Relaxed structures: P63mc ZnS(0001)A [4H polytype] on P63mc MgTe(10-10)

8 cells of ZnS(0001)A on 3 of MgTe(10-10), with [11-20] along [0001]; the film is strained by +3.9% and −2.1% in the plane and −0.5% along its normal. The learned potential PET-MAD placed the film on the substrate, for up to three pairs of terminations. DFT then relaxed up to 6 Å on each side of the interface, with the rest of the substrate held and the rest of the film rigid, and the same atoms of each slab alone.

The interface (30 Mg, 64 S, 30 Te and 64 Zn atoms), relaxed in r2SCAN+rVV10:
188
Lattice="0 7.4361 0 -13.6631 0 0 0 0 56" pbc="T T F"
Te -9.111 4.424 6.511
Te -4.556 4.424 6.511
Te -0.002 4.424 6.511
Mg -13.662 6.939 7.371
Mg -9.107 6.939 7.371
Mg -4.553 6.939 7.371
Mg -11.387 3.749 7.934
Mg -6.833 3.749 7.934
Mg -2.278 3.749 7.934
Te -11.383 0.881 8.068
Te -6.829 0.881 8.068
Te -2.275 0.881 8.068
Te -11.386 4.636 10.638
Te -6.832 4.636 10.638
Te -2.277 4.636 10.638
Mg -11.387 7.42 10.73
Mg -6.833 7.42 10.73
Mg -2.279 7.42 10.73
Te -9.109 0.947 11.983
Te -4.554 0.947 11.983
Te 0 0.947 11.983
Mg -9.109 3.738 11.983
Mg -4.554 3.738 11.983
Mg 0 3.738 11.983
Mg -9.109 0.02 14.613
Mg -4.554 0.02 14.613
Mg 0 0.02 14.613
Te -9.109 4.665 14.613
Te -4.554 4.665 14.613
Te 0 4.665 14.613
Te -11.386 0.947 15.927
Te -6.832 0.947 15.927
Te -2.277 0.947 15.927
Mg -11.386 3.738 15.927
Mg -6.832 3.738 15.927
Mg -2.277 3.738 15.927
Mg -11.386 0.02 18.557
Mg -6.832 0.02 18.557
Mg -2.277 0.02 18.557
Te -11.386 4.665 18.557
Te -6.832 4.665 18.557
Te -2.277 4.665 18.557
Mg -9.103 3.574 19.57
Mg -4.585 3.703 19.822
Te -4.553 0.913 19.903
Te -13.653 0.923 19.954
Te -9.101 0.871 20.03
Mg -13.636 3.747 19.953
Te -9.166 4.8 21.974
Te -4.844 4.616 22.411
Mg -4.499 7.408 22.555
Mg -0.026 7.422 22.625
Te -13.548 4.589 22.672
Mg -9.024 0.022 22.801
Mg -2.426 3.554 23.405
Mg -7.266 3.681 23.649
Mg -11.013 3.671 23.687
Te -2.285 0.827 23.996
Te -11.434 0.887 24.166
Te -6.622 0.933 24.174
S -9.14 4.199 25.319
S -2.969 4.48 25.544
Zn -12.145 0.695 26.773
Zn -5.67 0.717 26.834
Zn -2.071 2.671 26.84
Zn -2.048 6.229 26.84
Zn -8.774 5.899 27.003
Zn -8.755 2.72 27.073
Zn -4.886 4.425 27.135
S -0.766 0.711 27.482
S -7.846 0.616 27.643
Zn -12.186 4.382 27.662
S -10.995 6.289 27.747
S -4.245 2.347 27.795
S -11.009 2.476 27.831
S -4.246 6.503 27.79
S -7.243 4.369 27.886
S -0.737 4.427 27.862
Zn -0.81 0.685 29.877
Zn -7.699 0.664 29.997
Zn -4.239 2.487 30.113
Zn -11.039 6.288 30.109
Zn -4.239 6.327 30.107
Zn -11.048 2.498 30.165
Zn -7.542 4.396 30.162
Zn -0.843 4.404 30.168
S -12.286 0.665 30.841
S -1.991 2.497 30.832
S -1.993 6.309 30.831
S -5.494 0.687 30.868
S -8.809 2.541 30.851
S -12.229 4.402 30.863
S -5.322 4.406 30.887
S -8.819 6.236 30.85
Zn -12.268 0.678 33.178
Zn -5.437 0.678 33.178
Zn -8.853 2.537 33.178
Zn -2.021 2.537 33.178
Zn -12.268 4.397 33.178
Zn -5.437 4.397 33.178
Zn -8.853 6.255 33.178
Zn -2.021 6.255 33.178
S -10.04 0.679 33.936
S -3.208 0.679 33.936
S -13.456 2.538 33.936
S -6.624 2.538 33.936
S -10.04 4.397 33.936
S -3.208 4.397 33.936
S -13.456 6.256 33.936
S -6.624 6.256 33.936
Zn -10.017 0.678 36.268
Zn -3.186 0.678 36.268
Zn -13.433 2.537 36.268
Zn -6.602 2.537 36.268
Zn -10.017 4.396 36.268
Zn -3.186 4.396 36.268
Zn -13.433 6.255 36.268
Zn -6.602 6.255 36.268
S -12.251 0.678 37.03
S -5.419 0.678 37.03
S -8.835 2.537 37.03
S -2.003 2.537 37.03
S -12.251 4.396 37.03
S -5.419 4.396 37.03
S -8.835 6.255 37.03
S -2.003 6.255 37.03
Zn -12.248 0.672 39.355
Zn -5.417 0.672 39.355
Zn -8.833 2.531 39.355
Zn -2.001 2.531 39.355
Zn -12.248 4.39 39.355
Zn -5.417 4.39 39.355
Zn -8.833 6.249 39.355
Zn -2.001 6.249 39.355
S -7.646 0.672 40.114
S -0.815 0.672 40.114
S -11.062 2.531 40.114
S -4.23 2.531 40.114
S -7.646 4.39 40.114
S -0.815 4.39 40.114
S -11.062 6.25 40.114
S -4.23 6.25 40.114
Zn -7.667 0.674 42.447
Zn -0.836 0.674 42.447
Zn -11.083 2.533 42.447
Zn -4.251 2.533 42.447
Zn -7.667 4.392 42.447
Zn -0.836 4.392 42.447
Zn -11.083 6.251 42.447
Zn -4.251 6.251 42.447
S -12.266 0.674 43.208
S -5.434 0.674 43.208
S -8.85 2.534 43.208
S -2.018 2.534 43.208
S -12.266 4.393 43.208
S -5.434 4.393 43.208
S -8.85 6.252 43.208
S -2.018 6.252 43.208
Zn -12.308 0.697 45.532
Zn -5.476 0.667 45.532
Zn -8.879 2.541 45.549
Zn -2.038 2.541 45.536
Zn -12.307 4.385 45.532
Zn -5.477 4.415 45.532
Zn -8.87 6.259 45.536
Zn -2.047 6.259 45.549
S -10.072 0.687 46.296
S -3.239 0.677 46.296
S -13.49 2.542 46.267
S -6.654 2.542 46.309
S -10.071 4.395 46.296
S -3.24 4.405 46.296
S -13.485 6.26 46.309
S -6.658 6.26 46.267
Zn -10.257 0.323 48.58
Zn -3.424 1.05 48.579
Zn -13.444 2.546 48.62
Zn -6.1 2.546 48.552
Zn -3.426 4.041 48.58
Zn -10.256 4.768 48.579
Zn -12.932 6.264 48.552
Zn -6.612 6.264 48.62
S -5.436 0.637 49.497
S -12.269 0.736 49.496
S -1.99 2.545 49.457
S -12.268 4.355 49.497
S -5.437 4.454 49.496
S -8.822 6.263 49.457

The strained slab of P63mc ZnS(0001)A [4H polytype] alone (64 S and 64 Zn atoms), relaxed in r2SCAN+rVV10:
128
Lattice="0 7.4361 0 -13.6631 0 0 0 0 38.4" pbc="T T F"
S -9.883 0.687 7.141
S -3.053 0.687 7.141
Zn -8.876 2.23 8.614
Zn -2.045 2.23 8.614
Zn -8.877 6.579 8.613
Zn -2.045 6.579 8.613
Zn -11.728 0.686 8.678
Zn -4.897 0.687 8.678
S -7.817 4.405 9.217
S -0.986 4.404 9.217
Zn -12.402 4.404 9.324
Zn -5.571 4.404 9.324
S -7.281 0.686 9.443
S -0.449 0.686 9.443
S -11.022 2.649 9.642
S -4.19 2.65 9.643
S -11.022 6.158 9.641
S -4.19 6.159 9.642
Zn -0.742 0.685 11.75
Zn -7.76 4.404 11.667
Zn -0.928 4.404 11.667
Zn -7.574 0.685 11.75
Zn -11.057 2.556 11.941
Zn -4.225 2.557 11.941
Zn -11.057 6.25 11.94
Zn -4.225 6.25 11.94
S -12.229 0.685 12.635
S -5.398 0.685 12.635
S -8.802 2.528 12.572
S -1.97 2.528 12.572
S -12.335 4.403 12.591
S -5.503 4.403 12.591
S -8.802 6.279 12.572
S -1.97 6.279 12.572
Zn -12.271 0.686 14.919
Zn -5.439 0.686 14.919
Zn -8.855 2.545 14.919
Zn -2.023 2.545 14.919
Zn -12.271 4.404 14.919
Zn -5.439 4.404 14.919
Zn -8.855 6.263 14.919
Zn -2.023 6.263 14.919
S -10.042 0.686 15.677
S -3.21 0.686 15.677
S -13.458 2.545 15.677
S -6.626 2.545 15.677
S -10.042 4.404 15.677
S -3.21 4.404 15.677
S -13.458 6.263 15.677
S -6.626 6.263 15.677
Zn -10.02 0.685 18.01
Zn -3.188 0.685 18.01
Zn -13.435 2.544 18.01
Zn -6.604 2.544 18.01
Zn -10.02 4.403 18.01
Zn -3.188 4.403 18.01
Zn -13.435 6.262 18.01
Zn -6.604 6.262 18.01
S -12.253 0.685 18.771
S -5.421 0.685 18.771
S -8.837 2.544 18.771
S -2.005 2.544 18.771
S -12.253 4.403 18.771
S -5.421 4.403 18.771
S -8.837 6.262 18.771
S -2.005 6.262 18.771
Zn -12.251 0.679 21.097
Zn -5.419 0.679 21.097
Zn -8.835 2.538 21.097
Zn -2.003 2.538 21.097
Zn -12.251 4.397 21.097
Zn -5.419 4.397 21.097
Zn -8.835 6.256 21.097
Zn -2.003 6.256 21.097
S -7.648 0.68 21.855
S -0.817 0.68 21.855
S -11.064 2.538 21.855
S -4.232 2.538 21.855
S -7.648 4.397 21.855
S -0.817 4.397 21.855
S -11.064 6.257 21.855
S -4.232 6.257 21.855
Zn -7.669 0.681 24.188
Zn -0.838 0.681 24.188
Zn -11.085 2.54 24.188
Zn -4.253 2.54 24.188
Zn -7.669 4.399 24.188
Zn -0.838 4.399 24.188
Zn -11.085 6.258 24.188
Zn -4.253 6.258 24.188
S -12.268 0.682 24.95
S -5.436 0.682 24.95
S -8.852 2.541 24.95
S -2.021 2.541 24.95
S -12.268 4.4 24.95
S -5.436 4.4 24.95
S -8.852 6.259 24.95
S -2.021 6.259 24.95
Zn -12.31 0.704 27.273
Zn -5.478 0.674 27.274
Zn -8.881 2.548 27.291
Zn -2.04 2.548 27.278
Zn -12.31 4.392 27.274
Zn -5.479 4.422 27.273
Zn -8.872 6.266 27.278
Zn -2.05 6.266 27.291
S -10.074 0.694 28.037
S -3.242 0.684 28.038
S -13.492 2.549 28.009
S -10.073 4.403 28.038
S -3.242 4.412 28.037
S -6.66 6.267 28.009
S -6.656 2.549 28.05
S -13.487 6.267 28.05
Zn -10.259 0.33 30.321
Zn -3.426 1.057 30.321
Zn -6.102 2.553 30.294
Zn -3.428 4.048 30.321
Zn -10.258 4.775 30.321
Zn -12.934 6.271 30.294
Zn -13.446 2.553 30.361
Zn -6.615 6.272 30.361
S -5.438 0.644 31.239
S -12.271 0.743 31.238
S -1.993 2.553 31.199
S -12.27 4.362 31.239
S -5.439 4.461 31.238
S -8.824 6.271 31.199

The interface (30 Mg, 64 S, 30 Te and 64 Zn atoms), relaxed in r2SCAN+rVV10:
188
Lattice="0 7.4361 0 -13.6631 0 0 0 0 56" pbc="T T F"
Te -9.111 4.424 6.517
Te -4.556 4.424 6.517
Te -0.002 4.424 6.517
Mg -13.662 6.939 7.376
Mg -9.107 6.939 7.376
Mg -4.553 6.939 7.376
Mg -11.387 3.749 7.939
Mg -6.833 3.749 7.939
Mg -2.278 3.749 7.939
Te -11.383 0.881 8.074
Te -6.829 0.881 8.074
Te -2.275 0.881 8.074
Te -11.386 4.636 10.644
Te -6.832 4.636 10.644
Te -2.277 4.636 10.644
Mg -11.387 7.42 10.735
Mg -6.833 7.42 10.735
Mg -2.279 7.42 10.735
Te -9.109 0.947 11.989
Te -4.554 0.947 11.989
Te 0 0.947 11.989
Mg -9.109 3.738 11.989
Mg -4.554 3.738 11.989
Mg 0 3.738 11.989
Mg -9.109 0.02 14.618
Mg -4.554 0.02 14.618
Mg 0 0.02 14.618
Te -9.109 4.665 14.618
Te -4.554 4.665 14.618
Te 0 4.665 14.618
Te -11.386 0.947 15.933
Te -6.832 0.947 15.933
Te -2.277 0.947 15.933
Mg -11.386 3.738 15.933
Mg -6.832 3.738 15.933
Mg -2.277 3.738 15.933
Mg -11.386 0.02 18.562
Mg -6.832 0.02 18.562
Mg -2.277 0.02 18.562
Te -11.386 4.665 18.562
Te -6.832 4.665 18.562
Te -2.277 4.665 18.562
Mg -4.549 3.573 19.576
Mg -0.03 3.702 19.83
Te -13.66 0.911 19.912
Te -9.097 0.919 19.96
Te -4.545 0.869 20.036
Mg -9.08 3.742 19.95
Te -4.583 4.791 21.985
Te -0.262 4.61 22.423
Mg -13.582 7.403 22.565
Mg -9.112 7.414 22.631
Te -8.967 4.581 22.662
Mg -4.445 0.013 22.804
Mg -11.502 3.548 23.404
Mg -6.433 3.654 23.688
Mg -2.682 3.663 23.658
Te -11.366 0.824 24.007
Te -6.853 0.87 24.171
Te -2.043 0.916 24.18
S -4.559 4.159 25.327
S -12.031 4.453 25.554
Zn -7.548 0.653 26.78
Zn -1.072 0.679 26.84
Zn -11.143 2.615 26.823
Zn -11.11 6.178 26.874
Zn -4.177 5.856 27.012
Zn -4.161 2.676 27.08
Zn -0.288 4.386 27.142
S -9.826 0.662 27.493
Zn -7.589 4.338 27.646
S -3.242 0.572 27.658
S -13.311 2.306 27.793
S -6.414 2.435 27.84
S -6.4 6.242 27.75
S -13.316 6.462 27.8
S -2.645 4.323 27.877
S -9.8 4.366 27.868
Zn -9.768 0.64 29.883
Zn -3.003 0.616 29.998
Zn -13.227 2.436 30.109
Zn -6.38 6.228 30.11
Zn -13.23 6.285 30.11
Zn -6.391 2.475 30.169
Zn -2.875 4.346 30.159
Zn -9.823 4.359 30.175
S -11.948 0.641 30.846
S -12.08 4.36 30.829
S -5.165 4.356 30.83
S -8.614 6.246 30.835
S -5.192 0.626 30.867
S -1.787 2.428 30.865
S -8.63 2.47 30.85
S -1.783 6.257 30.872
Zn -12.08 0.634 33.179
Zn -5.249 0.634 33.179
Zn -8.664 2.493 33.179
Zn -1.833 2.493 33.179
Zn -12.08 4.352 33.179
Zn -5.249 4.352 33.179
Zn -8.664 6.211 33.179
Zn -1.833 6.211 33.179
S -9.847 0.635 33.94
S -3.016 0.635 33.94
S -13.263 2.494 33.94
S -6.431 2.494 33.94
S -9.847 4.353 33.94
S -3.016 4.353 33.94
S -13.263 6.212 33.94
S -6.431 6.212 33.94
Zn -9.85 0.638 36.267
Zn -3.018 0.638 36.267
Zn -13.266 2.497 36.267
Zn -6.434 2.497 36.267
Zn -9.85 4.356 36.267
Zn -3.018 4.356 36.267
Zn -13.266 6.215 36.267
Zn -6.434 6.215 36.267
S -7.621 0.639 37.025
S -0.79 0.639 37.025
S -11.037 2.498 37.025
S -4.205 2.498 37.025
S -7.621 4.357 37.025
S -0.79 4.357 37.025
S -11.037 6.216 37.025
S -4.205 6.216 37.025
Zn -7.599 0.638 39.357
Zn -0.767 0.638 39.357
Zn -11.015 2.497 39.357
Zn -4.183 2.497 39.357
Zn -7.599 4.356 39.357
Zn -0.767 4.356 39.357
Zn -11.015 6.215 39.357
Zn -4.183 6.215 39.357
S -9.832 0.638 40.119
S -3 0.638 40.119
S -13.248 2.497 40.119
S -6.416 2.497 40.119
S -9.832 4.356 40.119
S -3 4.356 40.119
S -13.248 6.215 40.119
S -6.416 6.215 40.119
Zn -9.83 0.632 42.445
Zn -2.998 0.632 42.445
Zn -13.246 2.491 42.445
Zn -6.414 2.491 42.445
Zn -9.83 4.35 42.445
Zn -2.998 4.35 42.445
Zn -13.246 6.209 42.445
Zn -6.414 6.209 42.445
S -12.059 0.632 43.203
S -5.228 0.632 43.203
S -8.643 2.491 43.203
S -1.812 2.491 43.203
S -12.059 4.35 43.203
S -5.228 4.35 43.203
S -8.643 6.209 43.203
S -1.812 6.209 43.203
Zn -5.276 0.621 45.541
Zn -12.109 0.652 45.541
Zn -8.688 2.495 45.522
Zn -1.829 2.495 45.536
Zn -12.107 4.339 45.541
Zn -5.277 4.37 45.541
Zn -8.661 6.213 45.536
Zn -1.857 6.213 45.522
S -9.878 0.619 46.296
S -3.044 0.654 46.298
S -13.288 2.497 46.277
S -6.446 2.496 46.304
S -3.046 4.337 46.296
S -9.876 4.372 46.298
S -13.277 6.214 46.304
S -6.457 6.215 46.277
Zn -6.992 2.504 48.546
Zn -0.16 6.223 48.546
Zn -2.839 0.277 48.575
Zn -9.67 1.006 48.574
Zn -13.312 2.505 48.626
Zn -9.671 3.995 48.575
Zn -2.838 4.724 48.574
Zn -6.481 6.223 48.626
S -7.659 0.597 49.489
S -0.83 0.695 49.487
S -11.103 2.501 49.458
S -0.827 4.315 49.489
S -7.661 4.413 49.487
S -4.272 6.219 49.458

The strained slab of P63mc ZnS(0001)A [4H polytype] alone (64 S and 64 Zn atoms), relaxed in r2SCAN+rVV10:
128
Lattice="0 7.4361 0 -13.6631 0 0 0 0 38.4" pbc="T T F"
S -12.128 4.362 7.17
S -5.296 4.357 7.17
Zn -11.109 2.816 8.633
Zn -4.276 2.812 8.634
Zn -11.107 5.904 8.638
Zn -4.277 5.901 8.637
Zn -7.142 4.354 8.705
Zn -0.311 4.358 8.706
S -10.03 0.636 9.252
Zn -7.783 0.636 9.325
S -3.198 0.637 9.252
Zn -0.952 0.639 9.325
S -9.508 4.354 9.438
S -2.677 4.355 9.438
S -13.242 2.393 9.652
S -6.41 2.391 9.654
S -13.244 6.32 9.656
S -6.412 6.318 9.655
Zn -9.871 0.635 11.685
Zn -3.038 0.635 11.685
Zn -9.709 4.352 11.754
Zn -2.877 4.353 11.754
Zn -13.221 2.499 11.946
Zn -6.39 2.499 11.947
Zn -13.223 6.208 11.948
Zn -6.391 6.208 11.947
S -12.012 0.636 12.623
S -5.179 0.635 12.623
S -8.645 2.453 12.582
S -1.813 2.455 12.581
S -11.973 4.354 12.581
S -5.14 4.354 12.581
S -8.645 6.252 12.581
S -1.814 6.253 12.581
Zn -12.068 0.636 14.921
Zn -5.236 0.636 14.921
Zn -8.652 2.495 14.921
Zn -1.82 2.495 14.921
Zn -12.068 4.354 14.921
Zn -5.236 4.354 14.921
Zn -8.652 6.213 14.921
Zn -1.82 6.213 14.921
S -9.835 0.637 15.682
S -3.003 0.637 15.682
S -13.251 2.496 15.682
S -6.419 2.496 15.682
S -9.835 4.355 15.682
S -3.003 4.355 15.682
S -13.251 6.214 15.682
S -6.419 6.214 15.682
Zn -9.837 0.641 18.009
Zn -3.006 0.641 18.009
Zn -13.253 2.5 18.009
Zn -6.421 2.5 18.009
Zn -9.837 4.359 18.009
Zn -3.006 4.359 18.009
Zn -13.253 6.218 18.009
Zn -6.421 6.218 18.009
S -7.609 0.641 18.767
S -0.777 0.641 18.767
S -11.024 2.5 18.767
S -4.193 2.5 18.767
S -7.609 4.36 18.767
S -0.777 4.36 18.767
S -11.024 6.218 18.767
S -4.193 6.218 18.767
Zn -7.586 0.641 21.099
Zn -0.755 0.641 21.099
Zn -11.002 2.499 21.099
Zn -4.17 2.499 21.099
Zn -7.586 4.359 21.099
Zn -0.755 4.359 21.099
Zn -11.002 6.218 21.099
Zn -4.17 6.218 21.099
S -9.819 0.64 21.861
S -2.988 0.64 21.861
S -13.235 2.499 21.861
S -6.404 2.499 21.861
S -9.819 4.358 21.861
S -2.988 4.358 21.861
S -13.235 6.217 21.861
S -6.404 6.217 21.861
Zn -9.817 0.635 24.186
Zn -2.986 0.635 24.186
Zn -13.233 2.494 24.186
Zn -6.402 2.494 24.186
Zn -9.817 4.353 24.186
Zn -2.986 4.353 24.186
Zn -13.233 6.212 24.186
Zn -6.402 6.212 24.186
S -12.046 0.635 24.945
S -5.215 0.635 24.945
S -8.631 2.494 24.945
S -1.799 2.494 24.945
S -12.046 4.353 24.945
S -5.215 4.353 24.945
S -8.631 6.212 24.945
S -1.799 6.212 24.945
Zn -5.263 0.624 27.283
Zn -12.096 0.654 27.283
Zn -8.676 2.497 27.264
Zn -1.817 2.497 27.278
Zn -12.095 4.342 27.283
Zn -5.265 4.372 27.283
Zn -8.648 6.216 27.278
Zn -1.844 6.215 27.264
S -9.865 0.622 28.038
S -3.032 0.656 28.04
S -13.276 2.499 28.019
S -6.433 2.499 28.046
S -3.034 4.34 28.038
S -9.864 4.374 28.04
S -13.265 6.217 28.046
S -6.444 6.217 28.019
Zn -2.827 0.28 30.317
Zn -9.657 1.009 30.316
Zn -6.979 2.507 30.288
Zn -9.658 3.998 30.317
Zn -2.826 4.727 30.316
Zn -0.147 6.225 30.288
Zn -13.3 2.507 30.368
Zn -6.468 6.225 30.368
S -7.646 0.599 31.23
S -0.817 0.697 31.228
S -11.091 2.503 31.2
S -0.815 4.317 31.23
S -7.649 4.415 31.228
S -4.259 6.221 31.2
